Relaxed structures from a DFT study of one Cl2 molecule in amorphous Si4O5N2

They can include metastable forms, forms that only their symmetry keeps from distorting, and reference structures, such as a clean host or a free molecule. Many lattices were held, and may come from another functional. Learned potentials proposed many of the starting structures, and made any amorphous part.

A cell of the film with one added Cl2 (2 Cl, 20 N, 50 O and 40 Si atoms), relaxed in r2SCAN+rVV10:
112
Lattice="11.6007 0.2662 -0.1371 0.2662 11.3805 0.1104 -0.1371 0.1104 11.2703" pbc="T T T"
O 8.353 3.057 0.283
N 5.758 4.032 0.447
O 10.574 6.396 0.519
Si 4.734 7.859 0.459
Si 4.134 3.393 0.614
O 5.846 6.695 0.611
O 3.063 4.601 0.688
Si 2.236 5.987 0.85
O 3.288 7.213 0.784
O 10.097 9.173 1.013
Si 4.368 10.638 1.115
Si 7.162 3.485 1.304
O 4.807 9.125 1.455
N 0.148 0.647 1.571
N 9.033 11.565 1.643
O 5.227 0.173 1.666
O 2.946 11.086 1.732
O 4.079 2.564 1.998
Si 11.098 5.98 1.976
Si 10.227 0.896 2.181
O 10.772 4.392 2.212
Si 9.402 10.008 2.222
N 6.693 2.204 2.296
O 8.077 4.432 2.306
N 1.227 5.945 2.295
Si 1.492 0.111 2.594
Si 5.175 1.51 2.569
Si 7.901 1.126 2.788
N 9.409 2.112 3.005
Si 9.436 3.831 2.983
O 10.156 6.827 2.977
O 10.657 10.754 3.201
N 8.691 9.092 3.446
O 1.833 1.281 3.637
O 1.465 10.135 3.601
Cl 5.862 5.748 3.702
O 2.158 3.869 3.801
Si 1.744 5.428 3.887
O 4.625 1.105 4.018
O 6.217 8.691 4.016
N 7.528 11.512 4.006
Si 9.688 7.877 4.096
Si 7.327 9.931 4.31
Si 11.725 10.116 4.327
O 9.635 4.4 4.491
O 2.99 6.265 4.513
Si 1.879 2.528 4.673
N 11.211 8.548 4.745
Cl 6.034 4.179 4.902
N 0.437 5.581 5.054
Si 11.049 4.463 5.278
O 8.904 7.159 5.304
N 0.367 2.726 5.428
O 11.595 11.192 5.509
Si 4.249 1.03 5.556
Si 5.853 8.464 5.606
O 4.274 8.232 5.762
N 3.103 2.29 5.886
Si 0.342 7.081 5.947
Si 3.291 6.981 5.953
N 6.738 9.869 6.005
O 3.645 11.075 6.061
O 1.834 7.568 6.386
O 5.567 1.002 6.515
O 6.577 7.26 6.465
Si 8.166 7.201 6.764
N 10.728 4.299 6.961
Si 0.043 2.596 7.135
O 3.942 5.986 7.058
Si 11.65 11.25 7.12
N 11.013 7.163 7.238
Si 6.727 11.101 7.154
O 11.035 1.405 7.444
Si 2.902 2.535 7.578
O 8.74 8.476 7.624
Si 3.107 10.957 7.594
N 8.608 5.847 7.689
O 10.762 10.05 7.717
O 1.548 10.616 7.681
O 8.23 11.556 7.665
Si 10.313 5.66 7.835
O 6.227 4.618 7.897
O 1.38 2.942 7.972
Si 4.673 5.037 8.15
Si 10.312 8.535 8.075
O 3.861 3.66 8.172
O 3.894 9.748 8.296
N 3.152 1.035 8.371
Si 7.647 4.853 8.659
N 6.322 10.652 8.843
O 8.531 3.518 8.993
Si 7.895 11.223 9.252
O 10.749 5.564 9.388
Si 4.894 10.024 9.544
O 4.66 5.691 9.654
N 10.659 8.294 9.764
O 7.762 1.215 9.964
O 8.82 10.151 10.023
Si 2.96 1.068 10.086
O 7.27 5.582 10.083
Si 8.746 2.462 10.219
O 4.968 8.573 10.265
Si 11.168 6.766 10.385
O 1.358 1.026 10.472
O 10.311 2 10.455
O 11.318 10.851 10.625
O 3.562 2.448 10.715
Si 10.204 9.666 10.703
N 4.096 11.048 10.709
Si 5.822 5.588 10.811
O 1.149 6.352 10.832
Si -0.096 0.712 11.087

A cell of the film with one added Cl2 (2 Cl, 20 N, 50 O and 40 Si atoms), relaxed in r2SCAN+rVV10:
112
Lattice="11.6007 0.2662 -0.1371 0.2662 11.3805 0.1104 -0.1371 0.1104 11.2703" pbc="T T T"
O 8.302 2.959 0.251
N 5.723 4.029 0.519
O 10.587 6.4 0.526
Si 4.747 7.842 0.471
O 5.85 6.676 0.626
Si 4.098 3.368 0.658
O 3.061 4.597 0.767
O 3.291 7.208 0.779
Si 2.24 5.984 0.875
O 10.131 9.181 1.042
Si 4.343 10.598 1.139
Si 7.149 3.443 1.314
O 4.804 9.096 1.479
N 0.149 0.614 1.619
N 9.03 11.564 1.683
O 2.94 11.066 1.764
O 5.484 11.486 1.853
O 4.069 2.497 2.016
Si 11.1 5.973 1.983
Si 10.228 0.891 2.223
O 10.761 4.385 2.21
Si 9.415 10.004 2.248
O 8.065 4.415 2.291
N 1.227 5.943 2.316
N 6.684 2.206 2.39
Si 1.486 0.073 2.629
Si 5.172 1.474 2.625
Si 7.902 1.117 2.848
N 9.406 2.112 3.039
Si 9.427 3.832 2.987
O 10.156 6.812 2.984
O 10.649 10.762 3.262
N 8.7 9.077 3.454
O 1.462 10.085 3.611
O 1.823 1.235 3.681
O 2.127 3.828 3.794
Si 1.749 5.396 3.894
O 6.245 8.62 3.996
N 7.509 11.476 4.029
O 4.598 1.072 4.058
Si 9.69 7.861 4.103
Si 7.32 9.888 4.309
Si 11.732 10.095 4.36
O 9.628 4.407 4.493
O 3.034 6.188 4.513
Si 1.858 2.501 4.691
N 11.204 8.53 4.76
N 0.446 5.561 5.064
Si 11.04 4.452 5.286
O 8.911 7.137 5.308
N 0.346 2.707 5.441
Si 4.208 0.997 5.59
Si 5.849 8.415 5.576
O 11.673 11.157 5.557
O 4.267 8.213 5.708
N 3.086 2.282 5.905
Si 3.295 6.962 5.933
Si 0.341 7.062 5.951
N 6.703 9.819 5.991
O 3.569 11.065 6.087
O 6.575 7.213 6.435
O 1.84 7.554 6.354
O 5.531 0.934 6.535
Si 8.163 7.19 6.761
N 10.713 4.291 6.967
Si 0.021 2.582 7.149
O 3.965 6.025 7.07
Si 6.713 11.04 7.148
N 11.024 7.15 7.249
Si 11.668 11.228 7.17
O 11.033 1.386 7.465
Si 2.872 2.536 7.595
O 8.749 8.462 7.619
Si 3.099 10.945 7.64
O 8.255 11.444 7.559
N 8.61 5.857 7.708
O 10.748 10.041 7.737
Si 10.313 5.651 7.849
O 1.547 10.578 7.794
O 6.237 4.645 7.858
O 1.352 2.932 7.993
O 3.809 3.71 8.129
Si 4.675 5.055 8.149
Si 10.32 8.519 8.09
O 3.96 9.76 8.295
N 3.136 1.04 8.399
Si 7.657 4.856 8.671
N 6.387 10.64 8.858
O 8.637 3.587 9.017
Si 8.043 11.138 9.171
Cl 5.949 2.299 9.256
O 10.762 5.564 9.397
Si 4.941 10.02 9.565
O 8.437 1.062 9.739
O 4.661 5.658 9.671
N 10.71 8.297 9.777
O 8.757 9.966 10.031
Si 2.925 1.044 10.114
O 7.248 5.532 10.107
Si 8.926 2.508 10.211
O 5.003 8.567 10.284
Si 11.191 6.761 10.394
O 1.347 0.932 10.492
O 10.5 2.238 10.594
O 11.181 10.943 10.622
Si 10.19 9.653 10.719
N 4.051 10.999 10.728
O 3.408 2.472 10.758
Si 5.806 5.556 10.846
O 1.166 6.322 10.846
Cl 6.021 1.29 10.947
Si -0.099 0.742 11.138

A cell of the film with one added Cl2 (2 Cl, 20 N, 50 O and 40 Si atoms), relaxed in r2SCAN+rVV10:
112
Lattice="11.6007 0.2662 -0.1371 0.2662 11.3805 0.1104 -0.1371 0.1104 11.2703" pbc="T T T"
O 8.325 2.977 0.238
Cl 6.93 10.815 0.269
N 5.75 4.015 0.385
Si 4.718 7.867 0.444
O 10.576 6.398 0.505
Si 4.101 3.417 0.592
O 5.806 6.679 0.607
O 3.088 4.656 0.674
O 3.249 7.255 0.732
Si 2.228 6.009 0.833
O 10.062 9.199 0.983
Si 4.209 10.589 1.161
Si 7.151 3.458 1.263
O 4.768 9.107 1.472
N 8.834 0.247 1.573
O 2.702 10.884 1.643
N 0.147 0.719 1.664
O 4.811 0.154 2.003
O 4.061 2.645 1.995
Si 11.091 5.977 1.962
O 10.728 4.397 2.203
Si 9.438 10.045 2.222
Si 10.237 0.958 2.271
N 6.66 2.194 2.281
O 8.027 4.429 2.28
N 1.223 5.932 2.279
Si 5.112 1.593 2.639
Si 1.47 0.091 2.651
Si 7.878 1.135 2.8
Si 9.391 3.862 2.993
O 10.167 6.841 2.961
N 9.363 2.147 3.082
O 10.676 10.759 3.221
N 8.708 9.108 3.422
O 1.949 1.251 3.663
O 1.466 10.158 3.725
O 2.133 3.837 3.781
Si 1.75 5.402 3.863
N 7.437 11.468 3.919
O 6.254 8.582 3.981
Si 9.69 7.885 4.081
O 4.732 1.502 4.172
Si 7.295 9.887 4.252
Si 11.697 10.123 4.384
O 9.621 4.445 4.49
O 3.033 6.21 4.465
Si 1.891 2.517 4.695
N 11.205 8.542 4.758
N 0.448 5.565 5.036
Si 11.046 4.454 5.266
O 8.897 7.156 5.273
N 0.361 2.706 5.429
O 11.481 11.218 5.535
Si 4.291 1.158 5.639
Si 5.847 8.431 5.565
O 4.27 8.201 5.718
Si 3.301 6.94 5.907
Si 0.347 7.061 5.933
N 6.672 9.866 5.93
N 3.074 2.351 5.959
O 3.725 11.155 6.058
O 1.85 7.53 6.343
O 6.582 7.253 6.449
O 5.611 1.057 6.577
Si 8.175 7.211 6.737
N 10.715 4.297 6.945
O 3.956 5.94 7.003
Si 0.041 2.605 7.149
Si 6.72 11.085 7.088
Si 11.662 11.263 7.135
N 11.032 7.15 7.232
O 11.064 1.411 7.491
O 8.282 11.44 7.478
Si 2.868 2.572 7.642
O 8.78 8.483 7.577
O 1.589 10.622 7.576
Si 3.145 10.987 7.574
N 8.611 5.865 7.671
Si 10.311 5.659 7.822
O 10.825 10.043 7.756
O 6.239 4.614 7.864
O 1.35 2.992 8.017
Si 4.685 5.036 8.131
Si 10.343 8.531 8.078
O 3.866 3.666 8.235
O 3.942 9.791 8.286
N 3.124 1.053 8.396
Si 7.651 4.876 8.641
N 6.386 10.659 8.777
O 8.566 3.573 8.996
Si 8.053 11.14 9.081
O 10.729 5.555 9.378
Si 4.94 10.055 9.548
O 4.671 5.731 9.613
O 8.316 1.1 9.683
N 10.741 8.289 9.759
O 8.891 9.993 9.847
Si 2.91 1.054 10.106
O 7.264 5.6 10.066
Si 8.892 2.501 10.181
O 5 8.594 10.264
Si 11.177 6.748 10.371
O 1.335 1.018 10.506
O 10.458 2.207 10.559
O 3.446 2.482 10.718
Si 10.237 9.665 10.676
O 11.245 10.943 10.677
N 4.013 11.015 10.731
Si 5.812 5.602 10.784
O 1.15 6.305 10.806
Cl 5.939 1.353 10.879
Si -0.097 0.775 11.172

A cell of the film with one added Cl2 (2 Cl, 20 N, 50 O and 40 Si atoms), relaxed in r2SCAN+rVV10:
112
Lattice="11.6342 0.0814 0.1284 0.0726 10.8882 0.2181 0.1301 0.2292 11.4062" pbc="T T T"
O 5.061 1.842 0.219
N 9.292 4.703 0.32
Si 1.461 6.46 0.34
O 8.708 9.975 0.344
N 11.478 3.143 0.432
O 6.727 4.936 0.539
Si 6.585 1.29 0.644
O 7.676 2.486 0.606
N 9.652 7.421 0.681
N 0.687 7.993 0.653
O 4.329 5.168 1.305
Si 9.123 8.897 1.419
Si 9.533 5.871 1.526
N 1.88 5.862 1.918
O 6.849 0.538 2.054
Si 10.962 3.382 2.096
Si 0.228 8.676 2.161
O 10.407 9.503 2.208
N 10.919 5.12 2.325
Si 3.509 6.085 2.337
O 4.108 7.649 2.312
O 7.822 8.602 2.318
O 1.275 9.889 2.473
O 8.305 6.011 2.567
O 9.474 3.012 2.715
O 0.36 2.379 2.853
Si 0.551 5.825 3.028
Si 7.799 7.346 3.334
O 5.353 2.142 3.396
O 3.064 0.489 3.452
N 11.608 7.492 3.492
Si 6.649 1.084 3.579
O 3.891 5.985 3.927
O 6.309 7.188 3.858
Si 4.708 7.437 3.862
Si 1.797 10.491 3.871
Si 4.358 1.127 4.211
O 8.003 1.691 4.219
Si 9.007 3.01 4.288
O 0.874 5.024 4.413
O 8.93 7.699 4.417
Si 0.272 2.048 4.473
N 0.468 0.342 4.688
Si 10.475 7.518 4.822
O 4.373 8.69 4.804
N 5.73 10.921 4.767
O 7.972 4.12 4.929
O 1.832 9.187 4.86
O 1.595 2.726 5.129
N 10.575 3.161 5.162
O 3.906 1.73 5.62
O 10.768 8.929 5.571
Si 11.411 4.683 5.723
O 10.576 6.116 5.703
Si 0.516 9.647 5.728
O 3.712 4.304 5.832
Si 5.22 9.669 5.792
Si 2.919 2.914 6.014
O 5.149 6.622 6.128
O 7.698 6.389 6.221
Si 7.63 4.776 6.386
O 6.444 8.83 6.463
Cl 8.739 10.687 6.49
Si 4.619 5.234 6.772
Si 6.494 7.264 6.824
O 4.213 10.18 7.012
Cl 7.234 0.936 7.073
O 0.475 4.32 7.079
O 0.874 9.091 7.194
O 8.906 4.357 7.272
N 6.122 4.468 7.282
O 2.543 2.785 7.569
O 3.668 5.812 7.955
Si 1.357 3.611 8.295
O 6.551 7.042 8.429
O 9.637 2.249 8.513
O 11.424 11.079 8.502
Si 3.799 10.085 8.587
Si 9.168 3.768 8.731
Si 0.604 9.62 8.683
O 5.582 2.472 8.943
Si 6.11 4.012 8.979
Si 10.185 0.885 9.149
O 0.675 2.504 9.25
N 2.155 9.949 9.249
N 4.6 8.746 9.264
O 9.031 10.766 9.326
O 10.456 4.492 9.407
O 2.051 4.58 9.413
N 3.965 0.496 9.547
Si 3.391 5.503 9.52
N 7.729 4.044 9.638
Si 6.111 8.04 9.627
O 11.297 8.71 9.747
O 7.394 8.957 9.851
N 4.952 4.88 10.013
Si 5.277 1.378 10.1
Si 7.957 10.339 10.419
N 6.71 0.562 10.611
N 2.918 6.8 10.637
O 10.753 1.073 10.668
Si 2.723 10.731 10.69
Si 0.434 1.931 10.758
Si 3.986 8.181 10.793
Si 10.934 4.735 10.938
N 0.203 6.096 10.875
N 5.518 7.392 11.113
Si 11.195 7.799 11.105
O 1.68 0.939 11.189
Si 7.962 4.182 11.348
Si 5.441 5.715 11.466
O 3.346 9.477 11.592

A cell of the film with one added Cl2 (2 Cl, 20 N, 50 O and 40 Si atoms), relaxed in r2SCAN+rVV10:
112
Lattice="11.6342 0.0814 0.1284 0.0726 10.8882 0.2181 0.1301 0.2292 11.4062" pbc="T T T"
O 5.008 1.824 0.336
N 9.299 4.707 0.328
N 11.44 3.074 0.447
Si 1.468 6.4 0.365
O 6.787 5.107 0.451
O 7.566 2.608 0.725
N 9.712 7.379 0.743
N 0.716 7.929 0.674
Si 6.56 1.341 0.756
O 4.393 5.223 1.317
Si 9.156 8.88 1.363
Si 9.556 5.847 1.567
N 1.907 5.807 1.938
O 6.955 0.563 2.129
Si 10.961 3.325 2.122
Si 0.248 8.663 2.146
O 10.443 9.529 2.124
N 10.932 5.065 2.346
O 4.072 7.689 2.336
O 7.862 8.622 2.284
Si 3.529 6.101 2.35
O 1.303 9.868 2.486
O 8.322 6.012 2.602
O 9.479 2.95 2.77
O 0.378 2.341 2.869
Si 0.567 5.794 3.034
Si 7.818 7.378 3.323
O 5.456 2.143 3.438
O 3.14 0.464 3.461
N 11.608 7.469 3.468
Si 6.744 1.069 3.67
O 6.318 7.254 3.835
O 3.931 6.003 3.933
Si 4.713 7.475 3.87
Si 1.858 10.47 3.874
Si 4.423 1.135 4.224
O 8.108 1.581 4.393
Si 9.054 2.952 4.36
O 0.905 5.02 4.431
O 8.941 7.729 4.418
Si 0.315 2.026 4.49
N 0.537 0.325 4.705
Si 10.49 7.507 4.8
O 4.405 8.728 4.825
N 5.795 10.946 4.841
O 1.882 9.161 4.861
O 7.987 4.044 4.974
O 1.629 2.728 5.124
N 10.621 3.138 5.195
O 10.816 8.927 5.523
O 3.942 1.75 5.614
Si 11.439 4.674 5.733
O 10.581 6.093 5.668
Si 0.565 9.623 5.722
O 3.723 4.315 5.824
Si 5.253 9.692 5.826
Si 2.946 2.921 6.012
O 7.626 6.362 6.148
O 5.112 6.637 6.132
Si 7.616 4.763 6.394
O 6.488 8.845 6.461
Si 4.615 5.238 6.784
Si 6.473 7.271 6.795
O 4.262 10.244 7.036
O 0.495 4.321 7.096
O 0.899 9.059 7.194
N 6.115 4.456 7.302
O 8.907 4.471 7.308
O 2.566 2.775 7.563
Cl 9.429 8.174 7.732
O 3.648 5.778 7.968
O 9.621 2.269 8.296
Si 1.372 3.578 8.301
O 6.453 7.057 8.4
O 11.285 11.007 8.395
Si 3.764 10.142 8.588
Si 9.17 3.756 8.711
Si 0.585 9.644 8.658
Si 10.074 0.901 9.001
O 5.559 2.472 9.03
Si 6.109 3.996 9.002
O 0.694 2.44 9.222
N 4.44 8.713 9.203
N 2.109 10.098 9.191
O 8.811 10.92 9.162
Cl 9.189 6.988 9.295
O 2.066 4.519 9.443
O 10.484 4.35 9.452
Si 3.39 5.467 9.535
N 3.977 0.487 9.621
Si 5.985 8.092 9.556
N 7.742 3.993 9.651
O 7.15 9.158 9.687
O 11.397 8.76 9.828
N 4.966 4.895 10.029
Si 5.263 1.392 10.202
Si 7.883 10.402 10.358
O 10.628 1.107 10.531
N 2.902 6.752 10.648
N 6.725 0.629 10.728
Si 0.35 1.886 10.716
Si 2.672 10.749 10.688
Si 3.901 8.176 10.761
N 0.22 6.04 10.886
Si 10.939 4.686 10.968
N 5.469 7.465 11.075
Si 11.222 7.754 11.111
O 1.565 0.886 11.201
Si 7.95 4.227 11.354
Si 5.452 5.793 11.444
O 3.246 9.456 11.559
O 8.886 10.043 11.554

A cell of the film with one added Cl2 (2 Cl, 20 N, 50 O and 40 Si atoms), relaxed in r2SCAN+rVV10:
112
Lattice="11.6342 0.0814 0.1284 0.0726 10.8882 0.2181 0.1301 0.2292 11.4062" pbc="T T T"
O 4.996 1.86 0.32
N 9.295 4.668 0.333
Si 1.48 6.428 0.328
N 11.463 3.107 0.437
O 6.757 4.971 0.497
O 7.614 2.488 0.619
N 0.718 7.97 0.621
N 9.672 7.388 0.673
Si 6.52 1.298 0.752
O 4.369 5.171 1.307
Si 9.165 8.889 1.37
Si 9.536 5.848 1.529
N 1.906 5.815 1.896
Si 10.94 3.342 2.1
Si 0.272 8.658 2.13
O 10.458 9.499 2.146
O 6.902 0.577 2.158
N 10.912 5.074 2.329
Si 3.529 6.079 2.329
O 4.1 7.656 2.296
O 7.867 8.623 2.284
O 1.328 9.86 2.474
O 8.307 6.016 2.564
O 9.463 2.948 2.758
O 0.37 2.374 2.85
Si 0.572 5.777 2.994
Si 7.827 7.372 3.314
O 3.137 0.522 3.416
N 11.636 7.444 3.411
O 5.442 2.179 3.485
Si 6.709 1.086 3.696
O 6.33 7.24 3.833
Si 4.726 7.46 3.838
Si 1.872 10.509 3.846
O 3.929 5.995 3.916
Si 4.398 1.159 4.237
Si 9.048 2.981 4.35
O 8.083 1.611 4.404
O 0.903 5.014 4.397
O 8.974 7.703 4.388
Si 0.306 2.049 4.468
N 0.538 0.355 4.664
Si 10.53 7.499 4.753
O 4.404 8.713 4.781
O 1.954 9.236 4.87
N 5.756 10.956 4.864
O 7.985 4.08 4.955
O 1.612 2.749 5.126
N 10.613 3.158 5.18
O 10.933 8.917 5.379
O 3.898 1.734 5.636
Si 11.448 4.688 5.719
O 10.611 6.119 5.672
Si 0.597 9.658 5.683
O 3.724 4.309 5.823
Si 5.188 9.683 5.823
Si 2.925 2.928 6.021
O 5.128 6.625 6.144
O 7.64 6.393 6.16
Si 7.621 4.789 6.384
Cl 8.781 10.512 6.375
O 6.388 8.842 6.509
Si 4.623 5.227 6.782
Si 6.475 7.273 6.829
O 4.169 10.202 7.028
O 0.498 4.336 7.084
O 0.846 9.122 7.174
N 6.123 4.444 7.294
O 8.919 4.497 7.284
Cl 9.105 8.881 7.453
O 2.554 2.791 7.574
O 3.66 5.787 7.962
O 9.687 2.323 8.315
Si 1.361 3.601 8.304
O 6.548 7.045 8.435
O 11.252 11.003 8.527
Si 3.751 10.11 8.604
Si 9.188 3.805 8.694
Si 0.539 9.609 8.671
O 5.611 2.423 9.038
Si 6.12 3.966 8.992
Si 10.044 0.955 9.076
O 0.68 2.473 9.233
N 2.092 9.966 9.234
N 4.572 8.768 9.261
O 8.712 11.088 9.29
O 2.06 4.549 9.437
O 10.475 4.479 9.418
Si 3.401 5.474 9.526
N 3.894 0.514 9.595
N 7.754 4.011 9.627
Si 6.09 8.061 9.616
O 11.285 8.651 9.733
O 7.355 8.998 9.854
N 4.965 4.862 10.013
Si 5.213 1.365 10.206
Si 7.871 10.386 10.453
O 10.603 1.172 10.596
N 2.927 6.777 10.625
Si 0.355 1.907 10.728
Si 2.646 10.707 10.699
N 6.577 0.478 10.797
Si 3.969 8.176 10.784
N 0.217 6.057 10.884
Si 10.938 4.707 10.955
N 5.505 7.4 11.097
Si 11.213 7.758 11.1
O 1.539 0.859 11.192
Si 7.962 4.165 11.339
Si 5.455 5.723 11.449
O 3.298 9.456 11.582
O 8.917 10.16 11.645

A cell of the film with one added Cl2 (2 Cl, 20 N, 50 O and 40 Si atoms), relaxed in r2SCAN+rVV10:
112
Lattice="11.6342 0.0814 0.1284 0.0726 10.8882 0.2181 0.1301 0.2292 11.4062" pbc="T T T"
O 4.781 1.813 0.234
O 6.999 5.35 0.275
N 9.39 4.484 0.414
Si 1.543 6.314 0.367
N 11.614 3.086 0.455
N 9.691 7.185 0.538
N 0.759 7.837 0.64
Si 6.319 1.467 0.763
O 7.206 2.817 0.822
Si 9.123 8.666 1.177
O 4.591 5.244 1.314
Si 9.62 5.739 1.538
Cl 8.907 0.574 1.869
Cl 10.853 0.743 1.927
N 2.022 5.756 1.946
O 10.416 9.152 2.034
Si 11.087 3.34 2.142
Si 0.301 8.529 2.128
O 7.841 8.46 2.129
O 6.611 0.705 2.179
N 11.054 5.088 2.311
Si 3.65 6.068 2.332
O 4.163 7.667 2.314
O 1.304 9.785 2.493
O 8.397 5.92 2.583
O 9.593 3.082 2.861
O 0.589 2.581 2.995
Si 0.679 5.758 3.06
Si 7.882 7.3 3.266
O 3.121 0.472 3.445
N 0.109 7.343 3.386
O 5.311 2.279 3.602
Si 6.627 1.242 3.753
O 6.405 7.205 3.849
Si 4.805 7.46 3.843
O 4.033 5.984 3.926
Si 1.854 10.459 3.865
Si 4.339 1.148 4.298
O 9.031 7.694 4.313
O 8.019 1.771 4.391
Si 9.102 3.064 4.414
O 0.972 5.019 4.482
Si 0.374 2.092 4.562
N 0.553 0.361 4.69
Si 10.559 7.506 4.791
O 4.483 8.721 4.775
O 1.907 9.189 4.887
N 5.766 11.014 4.882
O 8.082 4.196 5.014
O 1.633 2.763 5.312
N 10.662 3.177 5.277
O 10.822 8.949 5.486
O 3.845 1.65 5.723
O 10.653 6.135 5.722
Si 0.56 9.641 5.715
O 3.87 4.269 5.835
Si 11.51 4.712 5.8
Si 5.271 9.699 5.81
Si 3.005 2.938 6.108
O 7.757 6.486 6.219
O 5.202 6.658 6.185
Si 7.726 4.882 6.446
O 6.523 8.901 6.471
Si 4.717 5.237 6.803
Si 6.551 7.335 6.835
O 4.212 10.165 6.987
O 0.579 4.391 7.166
O 0.877 9.029 7.172
N 6.234 4.502 7.327
O 9.002 4.582 7.366
O 2.687 2.86 7.669
O 3.718 5.722 7.985
O 9.771 2.332 8.215
Si 1.446 3.624 8.36
O 6.607 7.123 8.444
O 11.219 10.912 8.423
Si 3.719 10.061 8.531
Si 0.542 9.557 8.648
Si 9.255 3.774 8.714
O 8.654 0.249 8.953
Si 10.083 0.95 8.972
O 5.562 2.486 8.991
Si 6.196 3.985 9.008
N 4.398 8.635 9.142
O 0.739 2.454 9.215
N 2.069 10.028 9.182
N 3.973 0.428 9.521
O 10.531 4.416 9.463
O 2.165 4.502 9.532
Si 5.997 8.168 9.52
O 7.007 9.388 9.522
Si 3.494 5.438 9.566
N 7.821 3.906 9.666
O 11.343 8.586 9.732
N 5.092 4.92 10.043
Si 5.211 1.38 10.126
Si 7.83 10.493 10.327
O 10.644 1.17 10.493
Si 2.683 10.714 10.64
Si 0.404 1.889 10.71
N 2.994 6.707 10.682
Si 3.926 8.166 10.745
N 6.686 0.7 10.795
N 0.314 5.961 10.858
Si 11.019 4.628 10.986
N 5.529 7.563 11.061
Si 11.282 7.637 11.067
O 1.604 0.857 11.165
O 8.87 9.824 11.349
Si 7.975 4.253 11.356
Si 5.59 5.89 11.412
O 3.27 9.449 11.534

A cell of the film with one added Cl2 (2 Cl, 20 N, 50 O and 40 Si atoms), relaxed in r2SCAN+rVV10:
112
Lattice="11.6342 0.0814 0.1284 0.0726 10.8882 0.2181 0.1301 0.2292 11.4062" pbc="T T T"
Cl 2.593 3.266 0.194
N 9.21 4.688 0.328
O 5.086 1.764 0.356
Si 1.433 6.411 0.35
N 11.249 3.009 0.455
O 6.654 4.836 0.549
O 7.692 2.402 0.587
N 0.648 7.945 0.633
Si 6.615 1.198 0.722
N 9.627 7.359 0.671
Si 9.113 8.867 1.335
O 4.336 5.308 1.356
Si 9.472 5.834 1.544
N 1.841 5.881 1.953
O 6.966 0.49 2.146
Cl 2.857 2.851 2.092
Si 10.79 3.29 2.123
Si 0.19 8.639 2.142
O 10.386 9.496 2.131
O 7.806 8.613 2.24
N 10.853 5.041 2.332
Si 3.458 6.154 2.396
O 4.002 7.736 2.434
O 1.259 9.826 2.502
O 8.243 6.024 2.578
O 9.299 3.006 2.783
O 0.127 2.211 2.865
Si 0.482 5.779 3.023
Si 7.751 7.39 3.302
O 5.436 2.043 3.455
N 11.512 7.447 3.459
O 3.131 0.32 3.551
Si 6.727 0.989 3.688
O 6.265 7.28 3.848
Si 1.811 10.383 3.913
O 3.87 5.992 3.974
Si 4.66 7.465 3.954
Si 4.409 1.048 4.268
O 8.072 1.527 4.429
Si 8.962 2.931 4.384
O 0.815 4.987 4.413
O 8.864 7.736 4.404
Si 0.216 1.955 4.488
N 0.491 0.256 4.739
Si 10.403 7.486 4.808
O 4.348 8.688 4.948
O 1.791 9.056 4.866
N 5.789 10.877 4.896
O 1.586 2.67 5.016
O 7.891 4.019 4.987
N 10.541 3.098 5.205
O 3.911 1.742 5.613
O 10.74 8.85 5.609
Si 11.347 4.644 5.715
O 10.486 6.06 5.659
Si 0.495 9.547 5.747
O 3.614 4.293 5.888
Si 5.23 9.654 5.912
Si 2.857 2.872 5.983
O 5.148 6.579 6.102
O 7.655 6.354 6.208
Si 7.569 4.745 6.411
O 6.459 8.81 6.565
Si 4.576 5.218 6.78
Si 6.472 7.226 6.842
O 0.418 4.279 7.066
O 4.232 10.236 7.103
O 0.884 9.002 7.211
N 6.062 4.417 7.304
O 8.867 4.418 7.296
O 2.411 2.659 7.512
O 3.666 5.88 7.95
O 9.617 2.255 8.325
Si 1.294 3.548 8.272
O 6.467 6.971 8.442
O 11.272 10.954 8.419
Si 9.129 3.741 8.712
Si 0.538 9.558 8.672
Si 3.738 10.108 8.654
Si 10.033 0.854 8.986
Si 6.061 3.962 9.008
O 5.524 2.428 9.067
O 8.76 10.882 9.114
O 0.642 2.481 9.291
O 2.058 4.555 9.309
N 4.542 8.748 9.288
N 2.073 9.954 9.256
O 10.41 4.426 9.432
Si 3.373 5.516 9.496
N 7.694 3.976 9.638
Si 6.052 8.018 9.61
N 3.869 0.488 9.667
O 11.249 8.629 9.733
O 7.354 8.916 9.761
N 4.927 4.897 10.01
Si 5.222 1.327 10.222
Si 7.891 10.306 10.333
O 10.564 1.046 10.515
N 2.879 6.776 10.633
N 6.641 0.448 10.699
Si 0.256 1.841 10.744
Si 2.596 10.677 10.74
Si 3.941 8.161 10.809
N 0.179 6.005 10.898
Si 10.854 4.667 10.974
N 5.494 7.397 11.118
Si 11.165 7.719 11.096
O 1.434 0.779 11.217
Si 7.914 4.113 11.351
Si 5.416 5.723 11.475
O 3.255 9.423 11.616
O 8.9 10.098 11.563
